Relaxed structures: Ag2In2STe3

In Ag2In2STe3, one S atom in 4 was replaced by Cl, Se or Bi. All runs used one cell of 32 atoms, in which the atoms and the lattice relaxed.

Cl substituting for S in Ag2In2STe3 (C2), 1 in 4, relaxed in r2SCAN:
32
Lattice="-2.8439 6.4111 5.7013 -2.8439 -6.4111 5.7013 14.0849 0 -0.0684" pbc="T T T"
Ag 12.103 0.017 0.89
Te 2.77 1.442 1.425
In 7.85 -0.274 2.044
Cl 5.621 -1.573 2.816
S -1.422 1.629 2.851
In 10.677 -3.415 3.426
In 10.661 3.027 3.458
In 3.391 -0.274 3.589
Te 8.471 1.442 4.208
Te 1.35 4.705 4.314
Te 1.203 -1.836 4.432
Ag 6.312 3.148 4.611
Ag -0.862 0.017 4.743
Ag 6.346 -3.48 5.03
Te 11.183 -1.713 5.619
Te 4.118 -4.944 5.675
Te 4.279 1.467 5.659
Te -2.785 4.698 5.715
Ag 2.051 2.931 6.304
Ag 9.175 0.051 6.542
Ag 2.085 -3.263 6.724
Te 7.194 4.575 6.902
Te 7.047 -1.707 7.021
Te -0.1 1.426 7.081
In -2.264 -3.384 7.876
In 4.805 -0.23 7.851
In -2.28 2.996 7.908
S 2.777 -1.589 8.518
S -4.266 1.569 8.552
In 0.749 -0.23 9.185
Te 5.653 1.426 9.954
Ag -3.622 0.051 10.494

Cl substituting for S in Ag2In2STe3 (C2), 1 in 4, relaxed in PBEsol:
32
Lattice="-2.8105 6.3122 5.6315 -2.8105 -6.3122 5.6315 13.976 0 -0.0395" pbc="T T T"
Ag 12.003 0.028 0.882
Te 2.774 1.418 1.386
In 7.794 -0.269 2.03
Cl 5.583 -1.609 2.796
S -1.405 1.544 2.816
In 10.6 -3.364 3.413
In 10.583 2.969 3.428
In 3.371 -0.269 3.562
Te 8.391 1.418 4.206
Te 1.322 4.634 4.307
Te 1.184 -1.804 4.413
Ag 6.269 3.103 4.587
Ag -0.838 0.028 4.71
Ag 6.288 -3.39 4.943
Te 4.099 -4.829 5.616
Te 11.118 -1.653 5.587
Te 4.256 1.484 5.608
Te -2.764 4.659 5.636
Ag 2.067 2.922 6.281
Ag 9.127 0.053 6.483
Ag 2.086 -3.209 6.636
Te 7.171 4.508 6.81
Te 7.033 -1.678 6.916
Te -0.058 1.41 6.981
In -2.229 -3.343 7.796
In 4.787 -0.242 7.768
In -2.245 2.948 7.811
S 2.772 -1.62 8.428
S -4.216 1.502 8.447
In 0.757 -0.242 9.087
Te 5.603 1.41 9.874
Ag -3.582 0.053 10.372

Se substituting for S in Ag2In2STe3 (C2), 1 in 4, relaxed in r2SCAN:
32
Lattice="-2.7915 6.4159 5.7003 -2.7915 -6.4159 5.7003 13.8869 0 -0.0373" pbc="T T T"
Ag 11.894 -0.016 0.936
Te 2.774 1.438 1.368
In 7.595 -0.22 2.147
Se 5.548 -1.722 2.832
S -1.396 1.6 2.85
In 10.483 -3.433 3.468
In 3.5 -0.22 3.516
In 10.501 2.998 3.501
Te 1.33 -1.779 4.344
Te 8.321 1.438 4.295
Te 1.342 4.653 4.3
Ag -0.799 -0.016 4.727
Ag 6.2 3.202 4.715
Ag 6.228 -3.309 4.857
Te 11.064 -1.745 5.648
Te 4.128 -4.959 5.689
Te 4.176 1.457 5.674
Te -2.76 4.671 5.716
Ag 2.075 3.107 6.506
Ag 2.104 -3.214 6.649
Ag 9.065 0.019 6.613
Te 6.974 4.637 7.019
Te 6.962 -1.763 7.063
Te -0.038 1.393 7.056
In -2.197 -3.418 7.862
In 4.758 -0.231 7.859
In -2.179 2.983 7.895
S 2.756 -1.62 8.532
S -4.187 1.595 8.55
In 0.754 -0.231 9.204
Te 5.55 1.393 10.007
Ag -3.553 0.019 10.45

Se substituting for S in Ag2In2STe3 (C2), 1 in 4, relaxed in PBEsol:
32
Lattice="-2.7593 6.3141 5.6291 -2.7593 -6.3141 5.6291 13.8106 0 0.0043" pbc="T T T"
Ag 11.834 -0.01 0.951
Te 2.785 1.422 1.333
In 7.559 -0.219 2.148
Se 5.526 -1.741 2.817
S -1.38 1.526 2.815
In 10.433 -3.384 3.46
In 3.492 -0.219 3.486
In 10.454 2.945 3.493
Te 1.315 -1.744 4.328
Te 8.266 1.422 4.301
Te 1.322 4.585 4.285
Ag -0.783 -0.01 4.683
Ag 6.176 3.159 4.694
Ag 6.207 -3.253 4.831
Te 4.119 -4.845 5.64
Te 11.018 -1.68 5.618
Te 4.173 1.469 5.623
Te -2.726 4.634 5.645
Ag 2.085 3.061 6.431
Ag 2.116 -3.155 6.569
Ag 9.039 0.028 6.558
Te 6.977 4.57 6.934
Te 6.97 -1.729 6.977
Te 0.005 1.371 6.951
In -2.162 -3.369 7.77
In 4.755 -0.236 7.786
In -2.141 2.93 7.803
S 2.766 -1.644 8.446
S -4.139 1.524 8.444
In 0.777 -0.236 9.106
Te 5.528 1.371 9.941
Ag -3.506 0.028 10.334

Bi substituting for S in Ag2In2STe3 (C2), 1 in 4, relaxed in r2SCAN:
32
Lattice="-2.8244 6.4057 5.6765 -2.8244 -6.4057 5.6765 14.1261 0 0.0002" pbc="T T T"
Ag 12.238 -0.024 1.024
Te 2.793 1.529 1.424
In 7.749 -0.292 2.224
Bi 5.651 -2.135 2.838
S -1.412 1.685 2.838
In 10.683 -3.39 3.433
In 3.553 -0.292 3.453
In 10.714 3.077 3.529
Te 8.509 1.529 4.252
Te 1.359 4.729 4.3
Te 1.271 -1.7 4.372
Ag -0.937 -0.024 4.652
Ag 6.328 3.212 4.759
Ag 6.512 -3.554 5.137
Te 11.164 -1.705 5.642
Te 4.264 1.459 5.622
Te 4.213 -4.947 5.731
Te -2.687 4.701 5.711
Ag 1.965 2.852 6.216
Ag 2.15 -3.194 6.594
Ag 9.207 0.134 6.57
Te 7.206 4.706 6.981
Te 7.118 -1.677 7.054
Te -0.144 1.311 7.051
In -2.237 -3.329 7.824
In 4.825 -0.222 7.82
In -2.206 3.015 7.92
S 2.826 -1.606 8.515
S -4.237 1.627 8.515
In 0.828 -0.222 9.209
Te 5.797 1.311 9.979
Ag -3.554 0.134 10.459

Bi substituting for S in Ag2In2STe3 (C2), 1 in 4, relaxed in PBEsol:
32
Lattice="-2.7861 6.2981 5.5985 -2.7861 -6.2981 5.5985 14.0746 0 0.0698" pbc="T T T"
Ag 12.197 -0.024 1.052
Te 2.813 1.513 1.389
In 7.733 -0.28 2.24
Bi 5.644 -2.13 2.834
S -1.393 1.598 2.799
In 10.655 -3.335 3.444
In 3.555 -0.28 3.429
In 10.697 3.018 3.542
Te 8.475 1.513 4.28
Te 1.35 4.654 4.286
Te 1.278 -1.66 4.361
Ag -0.909 -0.024 4.616
Ag 6.323 3.168 4.745
Ag 6.521 -3.494 5.114
Te 11.141 -1.64 5.635
Te 4.276 1.48 5.578
Te -2.639 4.658 5.632
Te 4.226 -4.818 5.689
Ag 1.981 2.804 6.153
Ag 2.18 -3.13 6.522
Ag 9.209 0.141 6.543
Te -0.092 1.273 6.949
Te 7.225 4.638 6.906
Te 7.152 -1.644 6.981
In -2.195 -3.28 7.725
In 4.842 -0.235 7.747
In -2.153 2.963 7.823
S 2.858 -1.639 8.433
S -4.179 1.562 8.398
In 0.874 -0.235 9.119
Te 5.808 1.273 9.917
Ag -3.493 0.141 10.322
